Relaxed structures from a DFT study of the reaction Si-Si + H2O → Si-OH + H-Si of one molecule with one Si-Si bond in hydrogenated amorphous silicon carbide (SiC:H) with 42% H (modelled as Si40C44H60)

They can include metastable forms, forms that only their symmetry keeps from distorting, and reference structures, such as a clean host or a free molecule. Many lattices were held, and may come from another functional. Learned potentials proposed many of the starting structures, and made any amorphous part.

A cell of the film with the gas or its products, at a minimum along the reaction's path (44 C, 62 H, 1 O and 40 Si atoms), relaxed in r2SCAN+rVV10:
147
Lattice="11.5108 0.0147 0.3365 0.017 11.3964 0.351 0.337 0.3487 11.2962" pbc="T T T"
C 2.812 0.747 0.311
H 0.611 6.43 0.305
H 7.351 1.189 0.396
Si 1.043 1.42 0.47
H 10.137 3.771 0.475
C 4.158 3.669 0.63
H 8.865 6.144 0.641
H 6.562 8.008 0.562
H 3.232 4.225 0.814
C 11.078 0.281 1.04
C 7.957 0.443 0.956
Si 10.283 8.029 0.999
H 5.289 10.104 1.133
Si 9.533 1.433 1.268
H 6.858 5.317 1.453
C 9.372 6.522 1.539
H 4.635 3.455 1.592
Si 1.618 8.878 1.732
H 10.123 5.76 1.8
C 0.98 2.481 2.026
H 1.714 3.298 2.059
H 1.845 5.67 2.233
C 5.19 10.465 2.164
Si 6.665 0.112 2.322
H 4.644 6.647 2.302
Si 3.513 11.389 2.279
H 6.636 8.407 2.411
H 6.146 1.503 2.533
H 11.505 2.956 2.495
H 7.713 4.222 2.523
C 7.11 5.141 2.508
C 11.169 8.863 2.47
H 9.568 1.942 2.671
Si 2.253 7.01 2.736
H 8.221 8.949 2.812
Si 10.962 10.642 2.902
H 6.181 4.939 3.034
Si 8.227 6.595 2.973
C 2.701 9.83 2.954
H 3.709 2.224 3.104
C 4.121 7.155 3.127
C 7.416 8.276 3.168
Si 4.367 9.071 3.236
C 3.29 1.23 3.306
H 9.582 10.819 3.404
Si 1.437 1.431 3.575
H 11.335 4.913 3.849
C 0.583 11.13 4.052
H 3.784 0.83 4.2
C 1.175 7.687 4.218
Si 10.816 8.049 4.242
H 4.061 4.758 4.319
H 1.826 5.033 4.324
C 7.235 10.971 4.398
C 9.325 6.605 4.492
Si 1.748 9.651 4.524
H 8.271 11.281 4.538
H 6.614 0.198 4.725
H 0.553 3.375 4.668
Si 4.462 6.151 4.718
H 8.472 3.667 4.806
Si 6.869 9.161 4.76
H 6.412 4.766 4.95
Si 10.393 5.197 4.973
C 5.019 9.21 4.975
H 9.73 0.389 5.114
C 1.169 2.573 5.087
H 9.939 2.717 5.051
H 2.153 3.048 5.227
Si 1.54 6.167 5.229
H 4.839 2.749 5.325
C 9.422 3.632 5.356
C 6.221 5.749 5.392
H 4.753 8.242 5.432
H 4.468 0.285 5.837
Si 7.92 6.539 5.843
C 10.538 9.122 5.81
Si 10.954 10.998 5.797
O 5.442 2.825 6.079
C 3.142 6.561 6.097
C 7.514 8.28 6.315
H 5.527 1.925 6.431
H 5.911 5.462 6.41
C 11.429 5.883 6.436
C 2.465 9.771 6.426
Si 4.345 10.208 6.39
H 8.212 11.438 6.562
Si 0.539 2.095 6.808
H 3.376 5.821 6.88
Si 9.021 9.109 6.936
Si 11.342 7.744 7.024
Si 2.273 7.996 7.042
C 11.495 0.307 7.095
Si 9.113 3.732 7.187
C 8.373 5.488 7.42
C 8.425 10.86 7.464
H 5.338 7.099 7.56
H 8.085 2.772 7.68
H 1.668 4.569 7.753
H 7.362 5.191 7.758
Si 6.332 8.176 7.771
H 3.747 0.38 7.948
C 5.445 9.812 7.902
Si 1.484 10.745 7.887
H 6.333 0.998 7.985
C 10.754 3.303 8.041
Si 11.724 4.891 7.982
C 9.954 8.034 8.266
C 2.802 0.284 8.501
H 4.382 3.136 8.459
Si 6.839 10.986 8.463
Si 9.932 11.357 8.452
Si 2.13 2.041 8.607
Si 8.822 6.672 8.808
H 4.809 9.785 8.798
C 2.676 7.747 8.851
H 2.518 6.675 9.038
H 3.744 7.928 9.026
C 3.563 3.106 9.191
H 11.451 5.737 9.169
H 3.226 4.142 9.338
C 7.275 7.606 9.323
C 0.605 10.016 9.439
Si 10.37 9.389 9.476
C 9.887 0.842 9.709
Si 10.634 2.567 9.8
H 6.588 6.886 9.8
C 0.869 1.99 9.953
H 9.303 5.905 9.992
Si 1.649 8.657 10.127
C 7.198 10.612 10.239
H 11.444 6.948 10.521
H 4.753 10.947 10.476
Si 3.309 11.154 10.627
H 5.577 1.882 10.653
Si 7.661 8.852 10.678
H 6.343 10.985 10.803
Si 11.552 11.661 10.804
Si 4.228 2.493 10.87
C 0.463 7.518 10.949
C 9.456 9.358 11.14
Si 8.751 11.182 11.086
H 8.853 3.625 11.251
C 2.723 9.521 11.34
C 9.892 3.283 11.365
H 5.168 4.683 11.368
H 3.656 8.948 11.509

A cell of the film with the gas or its products, at a minimum along the reaction's path (44 C, 62 H, 1 O and 40 Si atoms), relaxed in r2SCAN+rVV10:
147
Lattice="11.5108 0.0147 0.3365 0.017 11.3964 0.351 0.337 0.3487 11.2962" pbc="T T T"
C 2.894 0.723 0.347
H 7.419 1.187 0.341
Si 1.133 1.438 0.356
H 6.639 8.033 0.518
H 5.102 4.192 0.553
H 8.93 6.131 0.591
C 11.174 0.29 0.919
C 8.037 0.445 0.896
Si 10.347 8.024 0.927
C 4.548 3.441 1.133
H 5.298 10.136 1.104
Si 9.623 1.436 1.171
H 6.92 5.337 1.401
C 9.438 6.522 1.482
H 3.694 3.957 1.585
Si 1.678 8.868 1.681
H 10.191 5.764 1.751
C 1.035 2.49 1.908
H 5.209 3.089 1.925
H 1.783 3.293 1.975
C 5.245 10.467 2.149
H 1.904 5.658 2.18
Si 6.749 0.094 2.276
H 4.698 6.625 2.271
Si 3.553 11.367 2.307
H 11.568 2.986 2.361
H 6.674 8.396 2.361
C 11.225 8.855 2.4
H 6.255 1.482 2.522
H 7.757 4.229 2.467
C 7.169 5.157 2.455
H 9.68 1.95 2.572
Si 2.304 7 2.687
H 8.256 8.955 2.752
Si 11.026 10.642 2.784
Si 8.286 6.602 2.913
C 2.756 9.798 2.925
H 6.235 4.972 2.976
C 4.171 7.138 3.091
C 7.46 8.272 3.112
H 3.744 2.184 3.196
Si 4.425 9.052 3.204
C 3.281 1.202 3.335
H 9.637 10.85 3.253
Si 1.423 1.421 3.464
H 11.337 4.906 3.791
C 0.607 11.107 3.962
C 1.211 7.676 4.165
Si 10.856 8.044 4.176
H 3.692 0.775 4.257
H 4.079 4.741 4.294
H 1.853 5.019 4.281
C 7.317 10.946 4.348
H 0.387 3.348 4.39
C 9.358 6.612 4.442
Si 1.788 9.645 4.475
H 8.362 11.223 4.48
H 6.716 0.191 4.675
H 8.426 3.778 4.743
Si 4.484 6.13 4.683
Si 6.917 9.152 4.712
C 0.98 2.586 4.897
H 6.438 4.743 4.888
Si 10.41 5.203 4.924
C 5.072 9.203 4.939
H 9.759 0.366 5.027
H 9.822 2.735 4.954
H 1.919 3.105 5.14
Si 1.574 6.158 5.182
C 9.369 3.671 5.296
C 6.247 5.716 5.356
H 4.81 8.237 5.403
C 10.568 9.099 5.743
Si 10.974 10.954 5.7
H 4.554 0.295 5.796
Si 7.947 6.538 5.794
C 3.168 6.563 6.054
C 7.55 8.273 6.267
Si 4.405 10.222 6.345
H 5.94 5.427 6.375
C 11.46 5.874 6.383
C 2.515 9.801 6.387
Si 0.262 2.074 6.54
H 3.432 2.275 6.492
H 8.254 11.424 6.505
H 3.39 5.82 6.838
Si 9.06 9.097 6.884
C 11.495 0.276 6.995
Si 11.384 7.738 6.966
Si 2.313 8.012 6.994
Si 9.061 3.754 7.133
O 3.482 2.819 7.29
H 1.466 2.223 7.366
C 8.386 5.512 7.386
C 8.461 10.846 7.409
H 5.391 7.093 7.518
H 8.017 2.801 7.603
H 7.37 5.251 7.737
Si 6.375 8.18 7.729
H 1.655 4.524 7.751
Si 1.563 10.829 7.84
H 3.889 0.287 7.949
H 6.373 1.005 7.918
C 10.708 3.284 7.932
Si 11.723 4.856 7.913
C 5.491 9.81 7.863
C 10.006 8.032 8.213
Si 6.879 11.001 8.414
Si 9.964 11.335 8.39
C 2.937 0.359 8.49
Si 2.63 2.22 8.658
Si 8.864 6.686 8.771
C 2.738 7.757 8.794
H 4.856 9.775 8.759
H 3.807 7.939 8.949
H 2.585 6.684 8.988
H 11.383 5.656 9.115
H 4.311 3.976 9.213
C 7.323 7.625 9.281
Si 10.442 9.389 9.414
C 0.685 10.037 9.35
C 9.982 0.84 9.636
Si 10.745 2.557 9.702
C 1.031 2.01 9.786
C 3.579 3.391 9.779
H 6.64 6.907 9.767
H 9.329 5.913 9.955
Si 1.72 8.68 10.059
H 2.85 4.084 10.228
C 7.274 10.634 10.187
H 11.521 6.96 10.428
H 4.838 10.929 10.466
Si 7.725 8.874 10.627
Si 3.402 11.175 10.623
H 5.671 1.862 10.701
Si 11.675 11.679 10.683
H 6.439 11.021 10.772
C 0.526 7.532 10.864
Si 8.841 11.189 11.024
H 8.953 3.612 11.122
C 9.529 9.362 11.076
Si 4.397 2.494 11.171
C 9.992 3.28 11.261
C 2.781 9.532 11.293
H 1.024 6.794 11.509
H 3.71 8.951 11.456
H 10.557 4.124 11.674

A cell of the film after the reaction (44 C, 62 H, 1 O and 40 Si atoms), relaxed in r2SCAN+rVV10:
147
Lattice="11.5108 0.0147 0.3365 0.017 11.3964 0.351 0.337 0.3487 11.2962" pbc="T T T"
C 2.935 0.703 0.335
H 5.118 4.202 0.33
H 0.71 6.421 0.266
H 7.481 1.21 0.36
Si 1.17 1.399 0.383
H 6.662 8.049 0.547
H 8.929 6.149 0.612
C 8.081 0.46 0.922
C 4.411 3.559 0.872
C 11.209 0.263 0.961
H 3.505 4.149 1.042
Si 10.382 8.014 0.959
H 5.332 10.172 1.13
Si 9.675 1.431 1.207
H 6.91 5.368 1.461
C 9.45 6.525 1.502
Si 1.718 8.852 1.715
H 4.865 3.321 1.836
H 10.185 5.749 1.768
C 1.082 2.468 1.899
H 0.116 2.974 1.997
H 1.854 3.246 1.98
H 1.976 5.641 2.221
C 5.282 10.497 2.178
Si 6.778 0.138 2.294
H 4.759 6.638 2.293
Si 3.584 11.385 2.333
H 6.723 8.455 2.379
C 11.272 8.836 2.428
H 6.268 1.533 2.494
H 7.809 4.263 2.484
C 7.197 5.176 2.505
H 9.738 1.938 2.611
Si 2.361 6.991 2.715
H 8.314 8.982 2.778
Si 11.057 10.617 2.827
Si 8.314 6.635 2.942
C 2.802 9.799 2.94
H 6.284 4.956 3.051
C 4.227 7.154 3.109
C 7.503 8.313 3.132
H 3.723 2.219 3.198
Si 4.476 9.069 3.222
H 9.665 10.813 3.29
C 3.283 1.228 3.357
Si 1.416 1.405 3.481
H 11.362 4.959 3.803
C 0.649 11.07 3.991
C 1.267 7.661 4.188
Si 10.905 8.041 4.206
H 3.711 0.827 4.283
H 4.144 4.757 4.305
H 1.891 4.992 4.324
C 7.341 11.003 4.372
H 11.607 3.204 4.541
C 9.407 6.682 4.455
Si 1.844 9.625 4.497
H 8.381 11.299 4.516
H 6.722 0.232 4.699
Si 4.537 6.151 4.697
Si 6.968 9.195 4.733
C 0.761 2.574 4.811
H 9.532 2.916 4.768
H 8.304 4.145 4.888
Si 10.437 5.263 4.934
H 1.613 3.22 5.035
H 6.462 4.764 4.972
C 5.122 9.219 4.958
H 9.804 0.199 5.058
Si 1.614 6.15 5.206
C 9.279 3.84 5.281
C 6.287 5.759 5.394
H 4.876 8.25 5.422
H 4.565 0.306 5.813
Si 7.997 6.579 5.819
C 10.649 9.052 5.801
Si 11.057 10.886 5.758
C 3.217 6.552 6.073
H 9.951 1.77 6.212
C 7.598 8.307 6.288
H 5.983 5.527 6.428
C 11.502 5.875 6.409
C 2.57 9.771 6.408
Si 4.447 10.233 6.363
H 8.329 11.422 6.54
Si 11.346 2.027 6.664
H 2.408 3.386 6.939
H 3.469 5.828 6.867
Si 9.121 9.092 6.922
Si 11.434 7.721 7.011
Si 2.364 7.996 7.024
C 11.61 0.237 7.053
O 2.267 2.449 7.126
Si 9.121 3.796 7.15
C 8.426 5.55 7.415
C 8.528 10.839 7.443
H 5.431 7.133 7.54
H 8.1 2.826 7.634
Si 0.233 4.888 7.632
H 7.41 5.272 7.753
Si 6.424 8.212 7.751
H 6.456 1.023 7.939
H 1.695 4.727 7.899
C 5.543 9.839 7.88
Si 1.615 10.779 7.861
H 3.923 0.301 7.974
C 10.791 3.328 7.988
C 10.055 8.021 8.258
Si 6.944 11.011 8.437
Si 10.035 11.317 8.414
Si 2.499 2.023 8.72
H 4.697 3.142 8.7
Si 8.894 6.697 8.812
C 2.789 7.743 8.826
H 4.91 9.801 8.776
C 2.993 11.651 8.877
H 2.643 6.669 9.017
H 3.855 7.939 8.992
H 11.345 5.728 9.132
C 7.356 7.65 9.309
C 3.86 3.085 9.409
C 0.731 10.013 9.401
Si 10.485 9.377 9.455
H 3.478 4.106 9.559
C 10.024 0.834 9.656
Si 10.778 2.55 9.716
C 1.035 1.972 9.837
H 6.666 6.933 9.786
H 9.325 5.913 10.001
Si 1.757 8.648 10.098
C 7.316 10.648 10.216
H 11.553 6.928 10.473
H 4.894 10.876 10.508
Si 7.758 8.887 10.661
Si 3.455 11.102 10.656
Si 11.692 11.646 10.73
H 6.483 11.042 10.797
H 5.785 1.77 10.866
C 0.56 7.505 10.905
Si 4.458 2.426 11.063
C 9.565 9.366 11.114
Si 8.879 11.196 11.052
H 9.02 3.618 11.167
C 10.056 3.27 11.293
C 2.832 9.479 11.332
H 3.752 8.886 11.501
H 10.636 4.11 11.696

A cell of the film after the reaction (44 C, 62 H, 1 O and 40 Si atoms), relaxed in r2SCAN+rVV10:
147
Lattice="11.3069 0.6532 0.2007 0.643 11.8084 0.0345 0.1989 0.0314 11.1319" pbc="T T T"
H 3.556 1.863 0.327
C 3.878 2.916 0.379
Si 9.067 5.342 0.375
H 3.094 10.5 0.496
H 11.299 6.251 0.618
C 10.348 12.274 0.582
H 1.756 6.201 0.689
Si 9.097 2.24 0.829
C 7.157 2.367 0.8
Si 1.51 8.619 0.899
Si 5.924 5.575 0.956
H 5.554 7.019 0.967
C 10.911 9.373 1.083
Si 6.574 0.661 1.26
H 0.757 3.385 1.301
C 10.45 6.181 1.306
C 7.606 5.21 1.649
H 1.303 1.759 1.717
H 5.607 10.362 1.722
H 5.216 0.772 1.818
H 4.991 4.915 1.898
C 8.28 8.316 1.901
C 1.362 2.809 2.009
Si 3.091 3.539 1.953
Si 10.103 11.033 2.031
H 10.79 5.547 2.132
Si 10.17 7.908 2.063
H 3.118 0.846 2.236
O 2.651 5.132 2.159
Si 7.49 3.416 2.327
H 3.36 5.758 2.347
C 9.264 2.864 2.582
C 2.197 8.638 2.633
C 8.245 11.504 2.566
H 10.022 3.634 2.715
Si 7.675 6.719 2.737
H 5.121 9.062 2.753
H 2.794 9.546 2.783
C 5.696 9.988 2.752
H 2.841 7.779 2.859
H 0.904 2.918 2.997
Si 7.565 9.797 3.046
C 3.445 0.94 3.275
H 9.396 2.095 3.344
H 0.583 6.333 3.303
Si 4.474 2.574 3.516
H 5.445 5.914 3.536
C 6.433 2.583 3.593
H 5.48 7.668 3.635
H 8.769 6.498 3.729
C 6.088 6.775 3.752
C 11.098 7.701 3.802
Si 0.778 8.661 3.831
C 10.94 10.788 3.786
H 2.527 1.12 3.861
Si 4.9 11.214 3.954
H 11.549 11.681 4.021
Si 7.081 0.828 4.087
H 8.049 4.929 4.586
H 3.339 5.643 4.81
H 3.925 10.432 4.775
C 8.098 9.726 4.945
H 0.948 4.354 4.958
C 6.18 11.966 5.051
H 9.294 1.426 5.191
H 1.354 8.811 5.197
Si 9.678 10.793 5.243
C 4.461 3.209 5.273
Si 6.353 3.414 5.279
C 8.467 0.73 5.375
C 7.46 4.899 5.519
Si 6.657 6.581 5.505
Si 10.469 7.257 5.625
H 1.455 2.839 5.672
C 1.467 3.927 5.829
Si 3.252 4.504 5.775
Si 8.356 8.109 5.871
Si 4.886 1.557 6.127
Si 6.781 10.571 6.101
H 9.493 3.41 6.16
H 2.616 0.773 6.334
H 11.557 7.951 6.364
H 5.719 9.551 6.366
H 5.53 6.692 6.468
C 6.53 2.216 6.684
Si 8.822 4.593 6.777
H 10.969 9.61 7.017
C 10.249 10.432 7.023
H 0.807 11.821 7.04
Si 7.799 0.943 7.138
C 3.397 0.986 7.077
H 3.625 5.101 7.08
C 10.184 5.891 7.084
H 11.132 2.599 7.305
Si 0.435 4.256 7.381
H 2.661 8.125 7.466
C 8.396 8.234 7.742
C 7.471 11.237 7.74
H 4.192 11.874 7.672
H 2.997 1.747 7.757
H 5.479 4.37 7.887
Si 11.087 11.753 8.041
Si 6.429 3.252 8.122
C 11.131 3.241 8.189
H 7.418 8 8.175
Si 8.791 9.947 8.173
H 11.521 8.531 8.251
C 8.086 4.076 8.42
H 6.575 6.346 8.379
H 3.217 10.705 8.518
Si 9.697 7.096 8.573
C 2.786 8.013 8.555
C 9.04 1.089 8.712
H 0.584 2.156 8.657
H 2.491 4.376 8.744
H 3.848 7.781 8.726
C 1.534 4.911 8.822
H 4.615 2.243 9.056
Si 9.491 2.993 9.083
C 11.25 7.989 9.17
C 5.671 2.071 9.318
Si 1.658 6.722 9.339
Si 2.404 9.736 9.271
Si 6.515 12.013 9.27
Si 7.347 5.543 9.353
H 5.18 11.37 9.387
C 11.909 10.885 9.453
H 1.036 4.481 9.712
H 5.044 5.084 9.992
C 9.183 9.86 10.012
C 8.688 6.605 10.167
H 0.906 0.872 10.306
Si 10.913 9.458 10.261
Si 9.224 11.728 10.345
C 6.008 4.834 10.455
H 3.575 3.416 10.645
Si 0.952 11.357 10.69
C 9.861 3.637 10.838
H 6.788 8.619 10.754
C 7.414 11.653 10.83
Si 5.883 2.992 10.903
H 10.96 3.686 10.904
Si 8.243 8.408 11.009
H 7.229 10.597 11.024
C 2.183 7.045 11.13
H 3.289 7.075 11.101
C 2.383 10.167 11.14

A cell of the film with the gas or its products, at a minimum along the reaction's path (44 C, 62 H, 1 O and 40 Si atoms), relaxed in r2SCAN+rVV10:
147
Lattice="11.4474 0.0899 0.2457 0.0923 10.924 -0.1013 0.2457 -0.1011 11.2469" pbc="T T T"
Si 9.549 3.406 0.239
Si 8.508 6.406 0.157
Si 3.051 0.988 0.338
C 1.914 2.502 0.263
H 6.277 9.433 0.439
H 2.804 9.499 0.449
C 3.356 5.452 0.48
C 2.15 10.382 0.492
H 5.372 0.553 1.049
Si 5.119 5.909 1.017
C 8.607 8.108 1.046
C 10.576 2.084 1.139
H 7.327 2.766 1.12
C 9.468 5.072 1.083
Si 10.463 8.694 1.058
H 10.473 5.465 1.288
H 4.84 7.33 1.293
H 2.826 5.484 1.447
H 11.28 7.518 1.469
Si 9.532 0.577 1.609
C 4.488 0.961 1.556
Si 0.741 2.51 1.787
H 5.288 3.713 1.871
H 4.76 1.927 1.984
H 9.007 4.88 2.066
Si 1.208 10.379 2.1
H 7.077 10.024 2.22
C 10.785 10.138 2.228
H 2.014 8.071 2.31
H 4.266 0.284 2.39
H 7.228 1.095 2.446
H 0.694 3.848 2.437
C 5.532 4.659 2.379
H 6.621 4.625 2.525
H 5.425 8.168 2.693
Si 7.699 8.786 2.721
C 8.226 1.168 2.891
H 6.416 6.747 2.868
C 2.109 8.959 2.949
C 1.309 1.161 2.957
H 8.449 2.236 2.995
H 3.176 9.225 2.955
H 2.365 1.342 3.2
C 6.245 7.745 3.275
H 10.7 7.931 3.599
H 8.598 6.226 3.699
H 3.321 5.198 3.82
H 0.795 1.212 3.92
Si 10.434 9.351 3.919
Si 4.677 4.605 4.046
H 1.829 8.682 3.962
H 4.337 2.097 4.052
H 7.863 3.583 4.116
H 0.764 6.891 4.133
H 10.566 4.418 4.19
C 8.629 9.426 4.262
Si 8.238 0.456 4.644
H 10.518 1.53 4.642
H 5.118 9.898 4.698
C 4.527 2.878 4.795
C 8.718 6.309 4.788
Si 5.552 7.424 4.993
C 0.387 6.562 5.101
H 4.134 7.906 5.079
C 7.68 3.555 5.197
Si 10.417 5.476 5.24
H 3.287 9.946 5.181
H 0.875 9.989 5.184
C 5.564 5.623 5.345
O 2.724 10.721 5.337
C 9.796 1.4 5.454
H 1.899 2.397 5.49
Si 8.409 8.006 5.544
H 1.172 5.987 5.593
C 11.305 9.702 5.586
Si 6.126 2.575 5.724
Si 7.385 5.318 5.66
C 6.7 0.772 5.856
H 2.677 5.319 5.908
Si 5.847 10.028 5.997
Si 3.146 2.881 6.131
Si 9.188 3.047 6.193
C 6.657 8.263 6.239
H 8.177 10.002 6.349
H 2.574 10.728 6.292
Si 11.327 8.053 6.511
Si 10.283 0.059 6.693
C 3.054 4.644 6.677
C 10.251 4.584 6.894
Si 4.822 5.054 6.999
H 3.907 0.921 7.105
C 9.559 7.774 7.052
C 8.715 10.44 7.175
H 0.894 2.818 7.435
C 5.756 3.432 7.405
C 7.612 5.707 7.541
H 4.422 8.771 7.464
C 4.809 9.79 7.543
Si 7.521 0.955 7.558
C 3.544 1.794 7.649
H 2.47 4.765 7.588
H 1.657 6.941 7.575
C 8.463 2.559 7.764
C 0.935 7.735 7.8
H 3.953 10.408 7.799
Si 9.363 6.078 7.865
Si 6.588 7.298 7.94
H 1.535 8.633 8.008
H 2.643 1.46 8.182
Si 7.305 3.984 8.228
Si 11.452 3.958 8.227
H 4.019 7.054 8.196
H 0.389 0.68 8.32
C 4.935 6.454 8.263
Si 8.876 9.016 8.28
H 0.807 5.026 8.418
C 10.803 0.44 8.452
Si 5.077 2.251 8.692
Si 9.676 1.875 8.972
H 2.055 10.163 9.033
C 6.438 0.833 9.09
Si 5.904 9.973 9.062
C 7.284 8.631 9.211
H 4.924 6.015 9.269
H 2.665 4.161 9.485
C 9.905 6.357 9.717
Si 11.561 7.431 9.708
Si 10.188 10.124 9.723
C 10.827 3.07 9.842
H 10.398 5.402 9.965
H 3.844 0.749 10.212
H 1.082 6.497 10.225
H 5.004 9.705 10.211
Si 7.948 1.194 10.332
H 6.611 6.403 10.286
Si 1.276 10.298 10.297
C 5.019 3.126 10.362
Si 6.773 3.979 10.452
Si 0.541 1.766 10.611
C 11.402 9.062 10.619
Si 3.288 3.777 10.778
H 5.217 2.308 11.066
C 6.896 5.743 11.117
Si 7.859 9.107 11.085
C 8.933 10.705 11.104
H 3.185 6.189 11.152
C 7.94 2.79 11.337

A cell of the film with the gas or its products, at a minimum along the reaction's path (44 C, 62 H, 1 O and 40 Si atoms), relaxed in r2SCAN+rVV10:
147
Lattice="11.4474 0.0899 0.2457 0.0923 10.924 -0.1013 0.2457 -0.1011 11.2469" pbc="T T T"
Si 2.955 1.043 0.187
C 1.906 2.619 0.19
H 6.331 9.532 0.318
C 3.385 5.484 0.465
C 2.221 10.354 0.466
H 3.111 9.775 0.767
H 5.299 0.666 0.909
C 8.623 8.115 0.945
C 10.607 2.121 1.029
H 7.315 2.76 1.032
C 9.439 5.096 1.004
Si 5.145 5.934 0.953
Si 10.497 8.644 0.993
H 10.445 5.489 1.202
H 4.89 7.362 1.21
C 4.399 1.048 1.412
H 2.874 5.47 1.441
Si 9.591 0.58 1.491
H 11.278 7.475 1.488
Si 0.748 2.554 1.723
H 4.64 2.024 1.838
H 5.38 3.732 1.752
H 8.978 4.919 1.989
Si 1.227 10.395 2.034
H 7.12 10.05 2.128
C 10.824 10.133 2.13
H 4.203 0.366 2.247
C 5.583 4.667 2.296
H 2.196 8.154 2.338
H 7.294 1.117 2.357
H 0.675 3.87 2.411
H 6.669 4.662 2.463
H 5.466 8.211 2.595
Si 7.737 8.809 2.629
H 6.451 6.782 2.748
C 8.298 1.179 2.792
C 1.323 1.189 2.874
H 8.531 2.246 2.893
C 2.157 9.047 2.978
H 2.379 1.381 3.107
H 3.192 9.402 3.078
C 6.278 7.77 3.176
H 10.739 7.955 3.538
H 8.592 6.241 3.582
H 3.327 5.109 3.696
H 0.805 1.258 3.835
Si 10.485 9.372 3.848
H 4.439 2.044 3.931
Si 4.699 4.566 3.942
H 7.878 3.564 4.021
H 0.752 6.892 3.991
H 1.838 8.731 3.967
H 10.537 4.403 4.088
C 8.676 9.445 4.176
Si 8.302 0.472 4.552
H 10.579 1.547 4.582
H 5.089 9.967 4.589
C 4.58 2.821 4.691
C 8.714 6.32 4.672
Si 5.553 7.424 4.876
C 0.39 6.552 4.96
H 4.145 7.915 4.951
C 7.702 3.556 5.103
Si 10.406 5.483 5.118
C 5.561 5.613 5.228
H 0.946 9.982 5.184
C 9.848 1.409 5.384
H 1.984 2.205 5.397
H 1.184 5.973 5.435
Si 8.415 8.016 5.436
Si 7.382 5.32 5.544
C 11.365 9.706 5.544
Si 6.169 2.561 5.637
H 2.675 5.21 5.735
C 6.772 0.774 5.754
Si 5.895 10.05 5.844
Si 3.203 2.775 6.03
Si 9.209 3.058 6.103
C 6.661 8.272 6.112
H 8.22 9.994 6.306
Si 11.331 8.008 6.421
C 3.061 4.562 6.522
Si 10.331 0.072 6.642
C 10.237 4.616 6.78
Si 4.816 5.044 6.883
C 9.552 7.776 6.938
C 8.766 10.448 7.12
H 0.797 2.79 7.304
C 5.757 3.42 7.315
H 4.274 9.029 7.262
H 2.453 4.686 7.417
C 7.585 5.709 7.418
C 4.859 9.949 7.375
H 4.175 10.789 7.43
Si 7.565 0.961 7.47
H 1.544 6.716 7.463
C 3.412 1.928 7.744
C 8.493 2.569 7.679
Si 9.325 6.084 7.741
C 0.879 7.549 7.714
H 2.866 0.988 7.837
Si 6.582 7.316 7.813
H 1.534 8.404 7.911
H 4.009 7.117 7.952
Si 7.309 3.988 8.133
Si 11.424 3.984 8.102
C 4.902 6.496 8.107
H 0.46 0.646 8.246
Si 8.938 9.013 8.211
H 2.779 2.622 8.327
H 0.852 4.991 8.287
C 10.861 0.456 8.396
Si 5.094 2.238 8.617
H 3.174 9.978 8.694
Si 9.721 1.89 8.896
O 2.224 9.95 8.874
Si 5.931 10.002 8.929
C 6.477 0.847 9.004
H 4.82 6.12 9.136
C 7.304 8.649 9.097
H 2.703 4.306 9.455
C 9.802 6.312 9.599
Si 11.48 7.262 9.615
Si 10.355 10.082 9.648
C 10.796 3.176 9.748
H 10.239 5.322 9.822
H 0.894 0.716 9.973
H 3.765 0.81 10.074
H 0.933 6.267 10.144
H 5 9.716 10.059
Si 8.002 1.194 10.244
H 6.588 6.4 10.185
C 5.031 3.147 10.276
Si 1.851 9.233 10.324
Si 6.778 3.984 10.36
H 2.621 7.958 10.365
Si 0.557 2.03 10.518
C 11.49 8.903 10.551
Si 3.328 3.851 10.725
H 5.215 2.339 10.994
C 6.883 5.749 11.022
Si 7.907 9.138 10.973
C 9.028 10.699 10.986
H 3.19 6.23 11.17
C 7.939 2.787 11.254
Si 8.723 6.311 11.302
Si 9.767 3.337 11.409
